Relaxed structures: P3121 BeF2(10-10) on R3m InGaZnO4(11-20)

4 cells of BeF2(10-10) on 2 of InGaZnO4(11-20), with [1-210] along [2-201]; the film is strained by +2.8% and +1.7% in the plane and −1.1% along its normal. The learned potential PET-MAD placed the film on the substrate, for up to three pairs of terminations. DFT then relaxed up to 6 Å on each side of the interface, with the rest of the substrate held and the rest of the film rigid, and the same atoms of each slab alone.

The interface (60 Be, 120 F, 22 Ga, 22 In, 88 O and 22 Zn atoms), relaxed in r2SCAN+rVV10:
334
Lattice="-3.822 8.5737 0 -11.4659 0 0 0 0 50.4" pbc="T T F"
O -13.31 4.18 6.746
O -7.577 4.18 6.746
O -13.363 7.833 6.776
O -7.63 7.833 6.776
O -11.153 2.14 6.856
O -5.42 2.14 6.856
O -9.683 5.733 6.889
O -3.95 5.733 6.889
In -9.531 3.436 7.004
In -3.798 3.436 7.004
Ga -13.57 6.018 7.018
Ga -7.837 6.018 7.018
Zn -11.1 0.28 7.115
Zn -5.367 0.28 7.115
O -8.553 2 8.417
O -2.82 2 8.417
In -12.398 3.05 8.417
In -6.665 3.05 8.417
O -10.439 8.067 8.385
O -4.706 8.067 8.385
Zn -12.371 8.566 8.399
Zn -6.638 8.566 8.399
Ga -10.542 6.088 8.498
Ga -4.809 6.088 8.498
O -12.428 6.097 8.561
O -6.695 6.097 8.561
O -10.586 4.138 8.73
O -4.853 4.138 8.73
O -11.488 1.94 10.147
O -5.755 1.94 10.147
O -7.678 4.095 10.14
O -1.945 4.095 10.14
O -13.33 8.072 10.11
O -7.597 8.072 10.11
In -9.554 2.963 10.174
In -3.821 2.963 10.174
Ga -13.383 6.053 10.178
Ga -7.65 6.053 10.178
O -9.55 6.177 10.155
O -3.817 6.177 10.155
Zn -15.267 8.552 10.167
Zn -9.534 8.552 10.167
Zn -8.599 0.006 11.803
Zn -2.866 0.006 11.803
O -8.599 1.974 11.803
O -2.866 1.974 11.803
In -12.421 3.033 11.803
In -6.688 3.033 11.803
O -10.51 4.107 11.803
O -4.777 4.107 11.803
O -12.421 6.074 11.803
Ga -10.51 6.055 11.803
O -6.688 6.074 11.803
Ga -4.777 6.055 11.803
O -10.51 8.024 11.803
O -4.777 8.024 11.803
Zn -11.466 0.006 13.458
Zn -5.733 0.006 13.458
O -11.466 1.974 13.458
O -5.733 1.974 13.458
In -9.555 3.033 13.458
In -3.822 3.033 13.458
O -7.644 4.107 13.458
O -1.911 4.107 13.458
Ga -13.377 6.055 13.458
O -9.555 6.074 13.458
Ga -7.644 6.055 13.458
O -3.822 6.074 13.458
O -13.377 8.024 13.458
O -7.644 8.024 13.458
Zn -8.599 0.006 15.113
Zn -2.866 0.006 15.113
O -8.599 1.974 15.113
O -2.866 1.974 15.113
In -12.421 3.033 15.113
In -6.688 3.033 15.113
O -10.51 4.107 15.113
O -4.777 4.107 15.113
O -12.421 6.074 15.113
Ga -10.51 6.055 15.113
O -6.688 6.074 15.113
Ga -4.777 6.055 15.113
O -10.51 8.024 15.113
O -4.777 8.024 15.113
Zn -11.466 0.006 16.768
Zn -5.733 0.006 16.768
O -11.466 1.974 16.768
O -5.733 1.974 16.768
In -9.555 3.033 16.768
In -3.822 3.033 16.768
O -7.644 4.107 16.768
O -1.911 4.107 16.768
Ga -13.377 6.055 16.768
O -9.555 6.074 16.768
Ga -7.644 6.055 16.768
O -3.822 6.074 16.768
O -13.377 8.024 16.768
O -7.644 8.024 16.768
Zn -8.599 0.006 18.423
Zn -2.866 0.006 18.423
O -8.599 1.974 18.423
O -2.866 1.974 18.423
In -12.421 3.033 18.423
In -6.688 3.033 18.423
O -10.51 4.107 18.423
O -4.777 4.107 18.423
O -12.421 6.074 18.423
Ga -10.51 6.055 18.423
O -6.688 6.074 18.423
Ga -4.777 6.055 18.423
O -10.51 8.024 18.423
O -4.777 8.024 18.423
Zn -5.713 0.003 20.043
O -11.442 1.982 20.048
Ga -7.643 6.019 20.038
O -3.814 6.07 20.047
Zn -11.461 0.02 20.068
O -5.718 1.953 20.069
In -9.525 3.041 20.072
In -3.815 2.992 20.063
O -7.639 4.071 20.081
O -1.902 4.1 20.123
Ga -13.383 6.058 20.064
O -9.541 6.119 20.053
O -13.387 8.036 20.083
O -7.611 8.047 20.129
O -4.852 4.044 21.627
O -6.645 6.008 21.615
O -8.551 1.96 21.72
O -10.464 4.177 21.711
Ga -4.762 6.038 21.695
Ga -10.514 6.116 21.721
O -12.417 6.161 21.698
O -4.764 7.997 21.741
O -10.538 8.117 21.695
Zn -8.64 0.016 21.767
Zn -2.822 0.027 21.783
O -2.809 2.026 21.824
In -6.633 2.891 21.839
In -12.328 3.027 21.753
Ga -7.752 5.867 23.128
O -11.264 1.997 23.212
In -3.629 3.471 23.241
O -3.689 5.745 23.173
Zn -9.284 8.401 23.211
In -9.509 3.054 23.336
Ga -13.385 6.157 23.305
O -9.525 6.303 23.267
Zn -0.152 0.148 23.36
O -5.413 1.775 23.431
O -7.674 4.068 23.398
O -13.091 4.112 23.537
O -7.36 7.69 23.477
O -13.522 8.039 23.519
F -12.005 5.956 24.611
F -1.701 0.148 24.718
F -8.787 1.6 24.703
F -4.922 3.833 24.839
Be -12.191 4.412 24.835
Be -9.474 0.244 24.903
Be -5.31 2.322 24.918
Be -6.667 7.729 24.896
F -10.688 3.911 25.316
F -5.925 6.393 25.467
F -3.898 1.798 25.587
F -10.883 0.529 25.657
F -6.46 2.145 25.872
F -7.938 7.673 25.903
F -12.492 8.042 25.941
F -13.054 4.213 26.069
F -8.391 3.714 26.467
F -3.6 5.756 26.461
Be -9.818 4.256 26.685
F -9.688 5.798 26.719
F -1.62 1.677 26.756
Be -5.019 6.352 26.752
F -10.183 8.26 26.794
Be -0.44 0.648 26.854
Be -3.132 1.993 26.945
Be -9.045 7.216 26.897
Be -7.369 2.664 26.989
Be -2.619 4.729 27.091
Be -11.669 8.525 27.134
F -4.837 7.827 27.212
F -8.124 1.429 27.503
F -3.359 3.439 27.508
F -3.723 1.053 27.995
F -10.417 3.599 27.971
F -5.619 5.58 27.974
F -11.064 1.161 28.055
F -6.481 3.244 28.105
F -13.239 5.387 28.188
F -8.438 7.315 28.304
F -12.141 7.723 28.323
Be -10.945 2.417 28.93
Be -6.204 4.504 28.948
Be -4.346 0.086 29.01
Be -12.93 6.631 29.034
F -5.682 0.693 29.511
F -12.33 2.863 29.501
F -7.569 4.993 29.513
F -14.296 7.166 29.507
F -10.032 1.986 30.142
F -5.255 4.129 30.142
F -11.943 6.272 30.142
F -7.166 8.416 30.142
F -7.529 2.068 30.634
F -2.751 4.211 30.634
F -9.44 6.355 30.634
F -4.662 8.498 30.634
Be -6.41 1.012 30.834
Be -1.633 3.156 30.834
Be -8.321 5.299 30.834
Be -3.544 7.443 30.834
Be -2.257 0.308 31.153
Be -8.945 2.451 31.153
Be -4.168 4.595 31.153
Be -10.856 6.738 31.153
F -2.293 1.845 31.355
F -8.981 3.989 31.355
F -4.204 6.132 31.355
F -10.892 8.275 31.355
F -5.336 1.525 31.837
F -12.024 3.669 31.837
F -7.247 5.812 31.837
F -13.935 7.956 31.837
F -9.253 1.725 32.483
F -4.476 3.869 32.483
F -11.164 6.012 32.483
F -6.387 8.155 32.483
Be -9.958 0.427 32.967
Be -5.181 2.571 32.967
Be -11.869 4.714 32.967
Be -7.092 6.858 32.967
F -11.396 0.754 33.457
F -6.619 2.898 33.457
F -13.308 5.041 33.457
F -8.53 7.185 33.457
F -4.299 1.986 34.095
F -10.988 4.129 34.095
F -6.21 6.272 34.095
F -12.899 8.416 34.095
F -1.796 2.068 34.586
F -8.484 4.211 34.586
F -3.706 6.355 34.586
F -10.395 8.498 34.586
Be -0.677 1.012 34.786
Be -7.366 3.156 34.786
Be -2.588 5.299 34.786
Be -9.277 7.443 34.786
Be -7.99 0.308 35.105
Be -3.212 2.451 35.105
Be -9.9 4.595 35.105
Be -5.123 6.738 35.105
F -8.026 1.845 35.307
F -3.248 3.989 35.307
F -9.937 6.132 35.307
F -5.159 8.275 35.307
F -11.069 1.525 35.789
F -6.291 3.669 35.789
F -12.98 5.812 35.789
F -8.202 7.956 35.789
F -3.521 1.725 36.435
F -10.209 3.869 36.435
F -5.431 6.012 36.435
F -12.12 8.155 36.435
Be -4.225 0.427 36.919
Be -10.914 2.571 36.919
Be -6.136 4.714 36.919
Be -12.825 6.858 36.919
F -5.663 0.754 37.409
F -12.352 2.898 37.409
F -7.574 5.041 37.409
F -14.263 7.185 37.409
F -10.032 1.986 38.047
F -5.255 4.129 38.047
F -11.943 6.272 38.047
F -7.166 8.416 38.047
F -7.529 2.068 38.538
F -2.751 4.211 38.538
F -9.44 6.355 38.538
F -4.662 8.498 38.538
Be -6.401 1.016 38.743
Be -1.624 3.16 38.743
Be -8.312 5.303 38.743
Be -3.534 7.447 38.743
Be -2.258 0.308 39.058
Be -8.947 2.451 39.058
Be -4.169 4.595 39.058
Be -10.857 6.738 39.058
F -2.275 1.846 39.272
F -8.964 3.989 39.272
F -4.186 6.133 39.272
F -10.875 8.276 39.272
F -5.326 1.528 39.745
F -12.015 3.671 39.745
F -7.237 5.815 39.745
F -13.926 7.958 39.745
F -9.299 1.736 40.385
F -4.521 3.879 40.385
F -11.21 6.022 40.385
F -6.432 8.166 40.385
Be -10.002 0.441 40.878
Be -5.225 2.585 40.878
Be -11.913 4.728 40.878
Be -7.136 6.871 40.878
F -11.425 0.652 41.387
F -6.648 2.795 41.387
F -13.336 4.939 41.387
F -8.559 7.082 41.387
F -4.283 2.037 42.003
F -10.971 4.18 42.003
F -6.193 6.323 42.003
F -12.882 8.467 42.003
F -1.827 1.803 42.579
F -8.515 3.946 42.579
F -3.738 6.09 42.579
F -10.426 8.233 42.579
Be -7.864 0.395 42.731
Be -3.087 2.538 42.731
Be -9.775 4.681 42.731
Be -4.997 6.825 42.731
Be -0.482 0.988 42.856
Be -7.171 3.132 42.856
Be -2.393 5.275 42.856
Be -9.082 7.418 42.856
F -7.786 1.725 43.364
F -3.009 3.869 43.364
F -9.697 6.012 43.364
F -4.92 8.156 43.364
F -10.937 1.628 43.652
F -6.16 3.771 43.652
F -12.848 5.915 43.652
F -8.07 8.058 43.652

The strained slab of P3121 BeF2(10-10) alone (60 Be and 120 F atoms), relaxed in r2SCAN+rVV10:
180
Lattice="-3.822 8.5737 0 -11.4659 0 0 0 0 33.6" pbc="T T F"
F -4.559 4.248 7.439
F -2.666 0.035 7.539
F -9.349 2.156 7.505
F -11.259 6.448 7.513
Be -9.903 1.004 8.086
Be -5.12 3.122 8.061
Be -11.81 5.29 8.087
Be -7.035 7.441 8.096
F -6.6 2.876 8.248
F -11.383 0.737 8.25
F -13.287 5.017 8.252
F -8.512 7.161 8.253
F -9.058 0.012 8.863
F -4.285 2.148 8.873
F -10.961 4.3 8.863
F -6.181 6.443 8.855
F -1.775 2.089 9.424
F -8.457 4.232 9.416
F -3.683 6.37 9.408
F -10.373 8.516 9.416
Be -0.686 1.018 9.568
Be -7.369 3.159 9.564
Be -2.593 5.302 9.566
Be -9.284 7.447 9.568
Be -7.951 0.344 9.91
Be -3.177 2.487 9.914
Be -9.856 4.631 9.912
Be -5.08 6.773 9.909
F -7.972 1.872 10.173
F -3.202 4.017 10.171
F -9.88 6.159 10.18
F -5.101 8.3 10.178
F -11.033 1.565 10.534
F -6.254 3.704 10.536
F -12.945 5.849 10.536
F -8.165 7.999 10.532
F -3.537 1.743 11.224
F -10.222 3.883 11.217
F -5.447 6.023 11.212
F -12.137 8.169 11.216
Be -4.226 0.438 11.698
Be -10.913 2.581 11.696
Be -6.136 4.721 11.695
Be -12.825 6.866 11.697
F -5.668 0.741 12.191
F -12.354 2.888 12.191
F -7.577 5.031 12.191
F -14.267 7.173 12.191
F -10.037 1.987 12.827
F -5.26 4.131 12.827
F -11.948 6.274 12.827
F -7.171 8.418 12.827
F -7.534 2.07 13.319
F -2.756 4.213 13.319
F -9.445 6.357 13.319
F -4.667 8.5 13.319
Be -6.415 1.014 13.519
Be -1.638 3.158 13.519
Be -8.326 5.301 13.519
Be -3.549 7.444 13.519
Be -2.262 0.309 13.838
Be -8.95 2.453 13.838
Be -4.173 4.596 13.838
Be -10.861 6.74 13.838
F -2.298 1.847 14.04
F -8.986 3.99 14.04
F -4.209 6.134 14.04
F -10.897 8.277 14.04
F -5.341 1.527 14.522
F -12.029 3.671 14.522
F -7.252 5.814 14.522
F -13.94 7.957 14.522
F -9.259 1.727 15.167
F -4.481 3.87 15.167
F -11.169 6.014 15.167
F -6.392 8.157 15.167
Be -9.963 0.429 15.652
Be -5.186 2.573 15.652
Be -11.874 4.716 15.652
Be -7.097 6.86 15.652
F -11.402 0.756 16.141
F -6.624 2.9 16.141
F -13.313 5.043 16.141
F -8.535 7.186 16.141
F -4.304 1.987 16.779
F -10.993 4.131 16.779
F -6.215 6.274 16.779
F -12.904 8.418 16.779
F -1.801 2.07 17.271
F -8.489 4.213 17.271
F -3.712 6.357 17.271
F -10.4 8.5 17.271
Be -0.682 1.014 17.471
Be -7.371 3.158 17.471
Be -2.593 5.301 17.471
Be -9.282 7.444 17.471
Be -7.995 0.309 17.79
Be -3.217 2.453 17.79
Be -9.906 4.596 17.79
Be -5.128 6.74 17.79
F -8.031 1.847 17.992
F -3.253 3.99 17.992
F -9.942 6.134 17.992
F -5.164 8.277 17.992
F -11.074 1.527 18.474
F -6.296 3.671 18.474
F -12.985 5.814 18.474
F -8.207 7.957 18.474
F -3.526 1.727 19.12
F -10.214 3.87 19.12
F -5.437 6.014 19.12
F -12.125 8.157 19.12
Be -4.231 0.429 19.604
Be -10.919 2.573 19.604
Be -6.141 4.716 19.604
Be -12.83 6.86 19.604
F -5.669 0.756 20.093
F -12.357 2.9 20.093
F -7.58 5.043 20.093
F -14.268 7.186 20.093
F -10.037 1.987 20.731
F -5.26 4.131 20.731
F -11.948 6.274 20.731
F -7.171 8.418 20.731
F -7.534 2.07 21.223
F -2.756 4.213 21.223
F -9.445 6.357 21.223
F -4.667 8.5 21.223
Be -6.406 1.018 21.428
Be -1.629 3.162 21.428
Be -8.317 5.305 21.428
Be -3.54 7.449 21.428
Be -2.263 0.31 21.743
Be -8.952 2.453 21.743
Be -4.174 4.596 21.743
Be -10.863 6.74 21.743
F -2.28 1.848 21.956
F -8.969 3.991 21.956
F -4.191 6.135 21.956
F -10.88 8.278 21.956
F -5.332 1.53 22.43
F -12.02 3.673 22.43
F -7.242 5.817 22.43
F -13.931 7.96 22.43
F -9.304 1.738 23.07
F -4.527 3.881 23.07
F -11.215 6.024 23.07
F -6.438 8.168 23.07
Be -10.007 0.443 23.562
Be -5.23 2.587 23.562
Be -11.918 4.73 23.562
Be -7.141 6.873 23.562
F -11.43 0.654 24.071
F -6.653 2.797 24.071
F -13.341 4.941 24.071
F -8.564 7.084 24.071
F -4.288 2.038 24.688
F -10.976 4.182 24.688
F -6.198 6.325 24.688
F -12.887 8.469 24.688
F -1.832 1.805 25.264
F -8.52 3.948 25.264
F -3.743 6.092 25.264
F -10.431 8.235 25.264
Be -7.869 0.397 25.416
Be -3.092 2.54 25.416
Be -9.78 4.683 25.416
Be -5.003 6.827 25.416
Be -0.487 0.99 25.541
Be -7.176 3.134 25.541
Be -2.398 5.277 25.541
Be -9.087 7.42 25.541
F -7.791 1.727 26.049
F -3.014 3.871 26.049
F -9.702 6.014 26.049
F -4.925 8.158 26.049
F -10.942 1.63 26.336
F -6.165 3.773 26.336
F -12.853 5.917 26.336
F -8.076 8.06 26.336

The interface (60 Be, 120 F, 22 Ga, 22 In, 88 O and 22 Zn atoms), relaxed in r2SCAN+rVV10:
334
Lattice="-3.822 8.5737 0 -11.4659 0 0 0 0 50.4" pbc="T T F"
O -13.31 4.18 6.652
O -7.577 4.18 6.652
O -13.363 7.833 6.681
O -7.63 7.833 6.681
O -11.153 2.14 6.762
O -5.42 2.14 6.762
O -9.683 5.733 6.795
O -3.95 5.733 6.795
In -9.531 3.436 6.909
In -3.798 3.436 6.909
Ga -13.57 6.018 6.923
Ga -7.837 6.018 6.923
Zn -11.1 0.28 7.021
Zn -5.367 0.28 7.021
O -8.553 2 8.322
O -2.82 2 8.322
In -12.398 3.05 8.323
In -6.665 3.05 8.323
O -10.439 8.067 8.29
O -4.706 8.067 8.29
Zn -12.371 8.566 8.304
Zn -6.638 8.566 8.304
Ga -10.542 6.088 8.404
Ga -4.809 6.088 8.404
O -12.428 6.097 8.467
O -6.695 6.097 8.467
O -10.586 4.138 8.636
O -4.853 4.138 8.636
O -7.678 4.095 10.046
O -1.945 4.095 10.046
O -13.33 8.072 10.016
O -7.597 8.072 10.016
O -11.488 1.94 10.052
O -5.755 1.94 10.052
In -9.554 2.963 10.079
In -3.821 2.963 10.079
Ga -13.383 6.053 10.083
Ga -7.65 6.053 10.083
O -9.55 6.177 10.061
O -3.817 6.177 10.061
Zn -15.267 8.552 10.072
Zn -9.534 8.552 10.072
Zn -8.599 0.006 11.708
Zn -2.866 0.006 11.708
O -8.599 1.974 11.708
O -2.866 1.974 11.708
In -12.421 3.033 11.708
In -6.688 3.033 11.708
O -10.51 4.107 11.708
O -4.777 4.107 11.708
O -12.421 6.074 11.708
Ga -10.51 6.055 11.708
O -6.688 6.074 11.708
Ga -4.777 6.055 11.708
O -10.51 8.024 11.708
O -4.777 8.024 11.708
Zn -11.466 0.006 13.364
Zn -5.733 0.006 13.364
O -11.466 1.974 13.364
O -5.733 1.974 13.364
In -9.555 3.033 13.364
In -3.822 3.033 13.364
O -7.644 4.107 13.364
O -1.911 4.107 13.364
Ga -13.377 6.055 13.364
O -9.555 6.074 13.364
Ga -7.644 6.055 13.364
O -3.822 6.074 13.364
O -13.377 8.024 13.364
O -7.644 8.024 13.364
Zn -8.599 0.006 15.018
Zn -2.866 0.006 15.018
O -8.599 1.974 15.018
O -2.866 1.974 15.018
In -12.421 3.033 15.018
In -6.688 3.033 15.018
O -10.51 4.107 15.018
O -4.777 4.107 15.018
O -12.421 6.074 15.018
Ga -10.51 6.055 15.018
O -6.688 6.074 15.018
Ga -4.777 6.055 15.018
O -10.51 8.024 15.018
O -4.777 8.024 15.018
Zn -11.466 0.006 16.673
Zn -5.733 0.006 16.673
O -11.466 1.974 16.673
O -5.733 1.974 16.673
In -9.555 3.033 16.673
In -3.822 3.033 16.673
O -7.644 4.107 16.673
O -1.911 4.107 16.673
Ga -13.377 6.055 16.673
O -9.555 6.074 16.673
Ga -7.644 6.055 16.673
O -3.822 6.074 16.673
O -13.377 8.024 16.673
O -7.644 8.024 16.673
Zn -8.599 0.006 18.328
Zn -2.866 0.006 18.328
O -8.599 1.974 18.328
O -2.866 1.974 18.328
In -12.421 3.033 18.328
In -6.688 3.033 18.328
O -10.51 4.107 18.328
O -4.777 4.107 18.328
O -12.421 6.074 18.328
Ga -10.51 6.055 18.328
O -6.688 6.074 18.328
Ga -4.777 6.055 18.328
O -10.51 8.024 18.328
O -4.777 8.024 18.328
O -5.75 1.946 19.95
Ga -13.356 6.032 19.946
O -9.512 6.087 19.922
O -3.788 6.184 19.941
Zn -15.191 8.559 19.925
O -11.481 1.931 19.974
In -9.546 2.979 19.991
In -3.832 2.995 19.955
O -1.948 4.078 19.995
Ga -7.623 6.046 20.024
O -13.286 8.061 20.042
O -7.622 8.054 19.993
Zn -9.555 8.573 19.954
O -7.628 4.111 20.064
O -4.91 4.192 21.379
Zn -2.67 0.067 21.462
O -10.584 3.972 21.538
O -12.279 6.037 21.468
Ga -10.408 5.977 21.589
Ga -4.77 6.124 21.603
Zn -8.477 0 21.745
O -2.824 1.982 21.69
In -12.386 2.959 21.736
In -6.658 3.012 21.715
O -6.672 6.321 21.699
O -10.403 7.98 21.675
O -4.64 8.105 21.701
O -8.559 2.03 21.758
O -9.23 5.523 22.884
Zn -5.455 0.229 22.992
Ga -13.374 5.94 22.993
Zn -11.031 0.065 23.108
O -5.389 2.075 23.064
In -3.806 3.472 23.099
O -3.736 5.76 23.051
In -9.475 3.343 23.319
O -13.228 4.125 23.327
O -13.204 7.742 23.326
Ga -7.536 6.047 23.397
O -11.271 1.952 23.533
O -7.25 4.191 23.787
O -8.125 7.705 24.024
F -5.825 6.643 24.398
F -8.622 1.65 24.53
F -10.616 4.427 24.819
F -6.538 0.027 25.025
Be -11.867 1.737 25.002
F -0.525 0.022 25.137
F -4.043 3.422 25.17
F -1.9 2.085 25.282
Be -7.057 3.833 25.34
Be -8.937 7.808 25.358
Be -7.554 1.159 25.513
Be -4.952 7.176 25.511
F -3.644 6.262 25.749
F -6.685 2.395 25.804
Be -2.884 3.006 26.038
F -8.495 4.08 26.015
Be -9.784 4.949 25.994
F -9.417 6.45 25.971
F -6.125 4.754 26.205
Be -13.811 5.773 26.197
F -11.043 2.197 26.271
F -4.328 0.061 26.421
F -2.106 4.344 26.393
F -12.695 6.722 26.367
F -8.237 0.559 26.825
F -5.608 7.062 26.924
F -3.469 2.349 27.287
F -10.569 4.577 27.275
Be -6.096 5.653 27.445
Be -12.637 7.875 27.466
Be -4.2 1.01 27.616
Be -10.941 3.094 27.558
F -7.516 5.779 28.028
F -14.121 7.992 27.964
F -5.638 1.263 28.117
F -12.333 3.139 28.213
F -5.126 5.041 28.523
F -9.894 2.569 28.586
F -11.803 7.265 28.607
F -3.287 0.422 28.718
F -2.67 4.779 29.13
F -0.78 0.571 29.159
F -7.444 2.717 29.161
F -9.363 7.051 29.206
Be -14.896 8.148 29.323
Be -6.349 1.663 29.416
Be -8.254 5.979 29.364
Be -13.046 3.704 29.454
Be -8.869 3.098 29.642
Be -2.2 0.954 29.686
Be -4.071 5.268 29.651
Be -10.752 7.487 29.73
F -8.909 4.641 29.824
F -3.99 6.799 29.844
F -2.291 2.467 30.039
F -6.976 0.414 30.076
F -10.039 0.055 30.358
F -5.262 2.199 30.358
F -11.95 4.342 30.358
F -7.173 6.486 30.358
F -2.491 0.255 31.004
F -9.18 2.398 31.004
F -4.402 4.542 31.004
F -11.091 6.685 31.004
Be -9.884 1.101 31.488
Be -5.107 3.244 31.488
Be -11.795 5.388 31.488
Be -7.018 7.531 31.488
F -11.322 1.428 31.977
F -6.545 3.571 31.977
F -13.233 5.715 31.977
F -8.456 7.858 31.977
F -9.003 0.515 32.615
F -4.225 2.659 32.615
F -10.914 4.802 32.615
F -6.136 6.946 32.615
F -6.499 0.598 33.107
F -1.722 2.741 33.107
F -8.41 4.885 33.107
F -3.633 7.028 33.107
Be -12.069 1.686 33.307
Be -7.292 3.829 33.307
Be -13.98 5.973 33.307
Be -9.203 8.116 33.307
Be -7.916 0.981 33.626
Be -3.138 3.124 33.626
Be -9.827 5.268 33.626
Be -5.049 7.411 33.626
F -1.263 0.375 33.828
F -7.952 2.518 33.828
F -3.174 4.662 33.828
F -9.863 6.805 33.828
F -4.306 0.055 34.31
F -10.995 2.199 34.31
F -6.217 4.342 34.31
F -12.906 6.486 34.31
F -8.224 0.255 34.956
F -3.447 2.398 34.956
F -10.135 4.542 34.956
F -5.357 6.685 34.956
Be -4.151 1.101 35.44
Be -10.84 3.244 35.44
Be -6.062 5.388 35.44
Be -12.751 7.531 35.44
F -5.59 1.428 35.93
F -12.278 3.571 35.93
F -7.501 5.715 35.93
F -14.189 7.858 35.93
F -3.27 0.515 36.567
F -9.958 2.659 36.567
F -5.181 4.802 36.567
F -11.869 6.946 36.567
F -0.766 0.598 37.059
F -7.455 2.741 37.059
F -2.677 4.885 37.059
F -9.366 7.028 37.059
Be -6.336 1.686 37.259
Be -13.025 3.829 37.259
Be -8.247 5.973 37.259
Be -14.936 8.116 37.259
Be -2.183 0.981 37.578
Be -8.871 3.124 37.578
Be -4.094 5.268 37.578
Be -10.782 7.411 37.578
F -6.996 0.375 37.78
F -2.219 2.518 37.78
F -8.907 4.662 37.78
F -4.13 6.805 37.78
F -10.039 0.055 38.262
F -5.262 2.199 38.262
F -11.95 4.342 38.262
F -7.173 6.486 38.262
F -2.49 0.248 38.908
F -9.178 2.392 38.908
F -4.401 4.535 38.908
F -11.089 6.679 38.908
Be -9.901 1.105 39.39
Be -5.123 3.248 39.39
Be -11.812 5.392 39.39
Be -7.034 7.535 39.39
F -11.328 1.451 39.885
F -6.55 3.595 39.885
F -13.239 5.738 39.885
F -8.461 7.882 39.885
F -9.061 0.514 40.55
F -4.283 2.657 40.55
F -10.972 4.801 40.55
F -6.194 6.944 40.55
F -6.558 0.556 40.934
F -1.78 2.699 40.934
F -8.469 4.843 40.934
F -3.691 6.986 40.934
Be -12.123 1.667 41.191
Be -7.346 3.81 41.191
Be -14.034 5.954 41.191
Be -9.257 8.097 41.191
Be -7.921 0.973 41.523
Be -3.144 3.116 41.523
Be -9.832 5.259 41.523
Be -5.055 7.403 41.523
F -1.275 0.353 41.7
F -7.963 2.496 41.7
F -3.186 4.64 41.7
F -9.874 6.783 41.7
F -4.453 0.123 42.245
F -11.141 2.267 42.245
F -6.364 4.41 42.245
F -13.052 6.554 42.245
F -8.237 0.214 42.844
F -3.46 2.357 42.844
F -10.148 4.5 42.844
F -5.371 6.644 42.844
Be -4.611 1.401 43.05
Be -11.3 3.544 43.05
Be -6.522 5.688 43.05
Be -13.21 7.831 43.05
F -5.8 1.711 43.733
F -12.488 3.855 43.733
F -7.711 5.998 43.733
F -14.399 8.142 43.733
